Relaxed structures from a DFT study of RuCp2 adsorbed on α-cristobalite SiO2(101) with 4.9 Si-CH3 per nm²

They can include metastable forms and reference structures, such as a clean host or a free molecule. Learned potentials proposed many of the starting structures, and made any amorphous part.

A slab (C18H42O56RuSi32), relaxed in r2SCAN+rVV10 with the first 40 atoms held:
149
Lattice="12.8567 0 0 -2.0524 12.6918 0 0 0 30" pbc="T T F"
H 7.08 2.814 5
H 3.353 5.987 5
H -0.375 9.16 5
H 8.755 12.333 5
H 1.73 0.184 5.474
H 10.859 3.357 5.474
H 7.132 6.53 5.474
H 3.405 9.703 5.474
O 5.86 1.102 6.332
O 2.133 4.275 6.332
O 11.262 7.448 6.332
O 7.535 10.621 6.332
Si 6.589 2.542 6.355
Si 2.862 5.715 6.355
Si -0.866 8.888 6.355
Si 8.264 12.061 6.355
Si 2.254 0.294 6.843
O 9.267 0.518 6.773
Si 11.383 3.467 6.843
O 5.539 3.691 6.773
Si 7.656 6.64 6.843
O 1.812 6.864 6.773
Si 3.929 9.813 6.843
O 10.941 10.037 6.773
O 0 2.816 6.898
O 9.129 5.989 6.898
O 5.402 9.162 6.898
O 1.675 12.335 6.898
Si 5.232 0.017 7.345
O 2.383 1.84 7.29
Si 1.505 3.19 7.345
O 11.512 5.013 7.29
Si 10.634 6.363 7.345
O 7.785 8.186 7.29
Si 6.907 9.536 7.345
O 4.058 11.358 7.29
O 7.806 2.577 7.414
O 4.078 5.75 7.414
O 0.351 8.923 7.414
O 9.48 12.096 7.414
Si 9.103 1.72 7.841
Si 5.375 4.893 7.843
Si 1.65 8.065 7.845
Si 10.777 11.239 7.84
O 10.408 2.673 7.866
O 6.682 5.844 7.865
O 2.952 9.02 7.865
O -0.774 12.191 7.865
O 5.28 0.623 8.842
O 1.545 3.808 8.842
O 10.667 6.979 8.84
O 6.949 10.174 8.833
O 8.892 1.124 9.323
O 5.155 4.306 9.327
O 1.456 7.463 9.329
O 10.561 10.64 9.32
Si 4.732 0.356 10.335
Si 1.008 3.534 10.338
Si 10.132 6.707 10.336
O 5.662 8.437 10.288
Si 6.402 9.873 10.32
O 0.255 2.107 10.353
O 9.388 5.276 10.372
O 1.914 11.629 10.371
O 3.705 1.535 10.731
O 10.997 0.596 10.839
Si 9.53 1.271 10.797
O 7.262 3.768 10.827
Si 5.8 4.452 10.8
O -0.025 4.697 10.771
Si 2.088 7.619 10.808
O 9.094 7.868 10.761
O -0.193 10.104 10.833
Si -1.654 10.789 10.792
O 5.36 11.021 10.775
O 3.554 6.949 10.883
O 9.674 2.82 11.244
O 5.958 6 11.246
O 2.228 9.172 11.234
O -1.496 12.341 11.226
Si 12.492 0.984 11.345
Si 5.061 7.356 11.345
O 5.939 0.384 11.414
O 2.219 3.561 11.416
Si 8.75 4.154 11.356
O 11.352 6.754 11.398
O 7.608 9.901 11.402
Si 1.296 10.498 11.356
O 8.558 0.506 11.832
Si 3.538 2.706 11.843
O 4.83 3.69 11.845
O 1.107 6.863 11.847
Si 8.929 9.064 11.848
O 10.225 10.043 11.836
Si -0.2 5.899 11.852
Si 5.205 12.229 11.854
C 12.45 1.576 13.093
C 8.655 4.731 13.107
C 5.103 8.058 13.05
C 1.218 11.05 13.116
H 11.603 2.249 13.237
H 7.816 5.422 13.219
H 5.91 8.783 13.16
H 4.164 8.572 13.263
H 0.36 11.708 13.263
H 0.502 2.121 13.353
H 2.79 5.192 13.394
H 9.557 5.247 13.436
H 2.112 11.588 13.431
C 3.355 2.014 13.538
H 2.583 1.245 13.572
H 11.642 4.518 13.615
C -0.432 5.276 13.568
C 8.758 8.43 13.569
C 5.027 11.629 13.586
H 7.939 7.72 13.671
H 4.24 10.883 13.694
H 12.339 0.739 13.786
H 4.297 1.554 13.849
H 8.483 3.883 13.775
H 5.23 7.284 13.807
H 1.092 10.184 13.771
H 9.682 7.93 13.867
H 5.963 11.179 13.924
H 0.488 4.842 13.966
H -0.717 6.097 14.233
H 3.1 2.791 14.263
C 3.172 5.596 14.319
H 8.584 9.254 14.265
H 4.802 12.466 14.251
H 4.988 4.351 14.717
H 1.743 7.263 14.738
C 4.34 5.16 15.017
C 2.622 6.707 15.028
H 0.703 2.889 15.502
C 4.514 6.006 16.156
C 3.452 6.962 16.163
Ru 2.613 4.961 16.335
C 1.138 3.351 16.375
H 2.941 2.085 16.774
H -0.271 5.036 16.805
H 5.31 5.937 16.882
H 3.305 7.741 16.895
C 2.32 2.922 17.053
C 0.618 4.486 17.07
C 2.529 3.789 18.169
C 1.476 4.756 18.179
H 3.338 3.725 18.879
H 1.352 5.55 18.899

A slab (C18H42O56RuSi32), relaxed in r2SCAN+rVV10 with the first 40 atoms held:
149
Lattice="12.8567 0 0 -2.0524 12.6918 0 0 0 30" pbc="T T F"
H 7.08 2.814 5
H 3.353 5.987 5
H -0.375 9.16 5
H 8.755 12.333 5
H 1.73 0.184 5.474
H 10.859 3.357 5.474
H 7.132 6.53 5.474
H 3.405 9.703 5.474
O 5.86 1.102 6.332
O 2.133 4.275 6.332
O 11.262 7.448 6.332
O 7.535 10.621 6.332
Si 6.589 2.542 6.355
Si 2.862 5.715 6.355
Si -0.866 8.888 6.355
Si 8.264 12.061 6.355
Si 2.254 0.294 6.843
O 9.267 0.518 6.773
Si 11.383 3.467 6.843
O 5.539 3.691 6.773
Si 7.656 6.64 6.843
O 1.812 6.864 6.773
Si 3.929 9.813 6.843
O 10.941 10.037 6.773
O 0 2.816 6.898
O 9.129 5.989 6.898
O 5.402 9.162 6.898
O 1.675 12.335 6.898
Si 5.232 0.017 7.345
O 2.383 1.84 7.29
Si 1.505 3.19 7.345
O 11.512 5.013 7.29
Si 10.634 6.363 7.345
O 7.785 8.186 7.29
Si 6.907 9.536 7.345
O 4.058 11.358 7.29
O 7.806 2.577 7.414
O 4.078 5.75 7.414
O 0.351 8.923 7.414
O 9.48 12.096 7.414
Si 9.103 1.72 7.841
Si 5.375 4.893 7.843
Si 1.648 8.065 7.841
Si 10.777 11.239 7.841
O 10.408 2.673 7.866
O 6.682 5.844 7.865
O 2.953 9.018 7.866
O -0.774 12.191 7.865
O 5.278 0.622 8.843
O 1.55 3.803 8.842
O 10.674 6.973 8.844
O 6.952 10.178 8.831
O 8.891 1.123 9.322
O 5.16 4.31 9.33
O 1.439 7.458 9.319
O 10.563 10.639 9.321
Si 4.741 0.357 10.34
Si 1.024 3.528 10.342
Si 10.154 6.692 10.345
O 5.69 8.418 10.269
Si 6.414 9.862 10.318
O 0.279 2.097 10.369
O 9.418 5.257 10.377
O 1.921 11.63 10.38
O 3.719 1.535 10.746
O 11.011 0.592 10.816
Si 9.541 1.256 10.792
O 7.274 3.772 10.818
Si 5.807 4.447 10.802
O -0.015 4.689 10.766
O 3.56 6.939 10.825
Si 2.093 7.612 10.786
O 9.11 7.843 10.781
O -0.185 10.097 10.823
Si -1.647 10.781 10.792
O 5.361 10.993 10.79
O 2.238 9.165 11.212
O -1.49 12.33 11.237
O 9.675 2.802 11.254
O 5.958 5.993 11.265
Si 5.056 7.347 11.315
O 5.959 0.378 11.408
Si 12.499 0.974 11.351
O 2.236 3.569 11.416
Si 8.763 4.143 11.356
O 11.374 6.74 11.411
O 7.622 9.886 11.398
Si 1.303 10.488 11.351
O 8.58 0.475 11.826
O 4.848 3.682 11.849
O 1.135 6.853 11.842
O 10.237 10.027 11.836
Si 3.546 2.71 11.857
Si -0.171 5.886 11.852
Si 8.941 9.052 11.853
Si 5.215 12.214 11.856
C 5.009 8.085 13
H 4.173 8.788 13.035
C 12.411 1.548 13.102
C 8.661 4.727 13.104
C 1.223 11.015 13.118
H 11.616 2.288 13.204
H 7.871 5.477 13.19
H 5.917 8.649 13.221
H 0.35 11.649 13.28
H 0.484 2.003 13.445
H 2.103 11.575 13.435
H 2.611 1.198 13.542
C 3.346 2.003 13.543
H 9.587 5.181 13.457
C -0.342 5.245 13.569
C 8.755 8.437 13.58
C 5.036 11.635 13.595
H 11.67 4.566 13.675
H 7.933 7.727 13.68
H 4.207 10.941 13.724
H 12.176 0.71 13.762
H 8.41 3.896 13.768
H 0.562 4.698 13.846
H 4.861 7.353 13.795
H 1.123 10.138 13.763
H 4.297 1.587 13.884
H 9.673 7.936 13.896
H 5.949 11.13 13.919
H 2.855 5.944 13.95
H 5.397 5.063 14.181
H 3.036 2.759 14.266
H -0.469 6.067 14.278
H 8.575 9.27 14.264
H 4.873 12.488 14.258
C 3.269 5.405 14.791
C 4.617 4.944 14.917
H 3.8 9.069 15.606
H 6.334 8.186 15.869
C 2.556 4.999 15.963
C 4.735 4.255 16.162
H 1.515 5.192 16.171
C 4.19 8.503 16.437
H 5.629 3.784 16.542
Ru 4.182 6.326 16.544
C 5.533 8.035 16.576
C 3.462 4.288 16.809
C 3.458 8.094 17.593
H 3.225 3.851 17.767
C 5.631 7.337 17.818
H 2.417 8.299 17.79
H 6.518 6.868 18.214
C 4.348 7.373 18.447
H 4.097 6.936 19.401
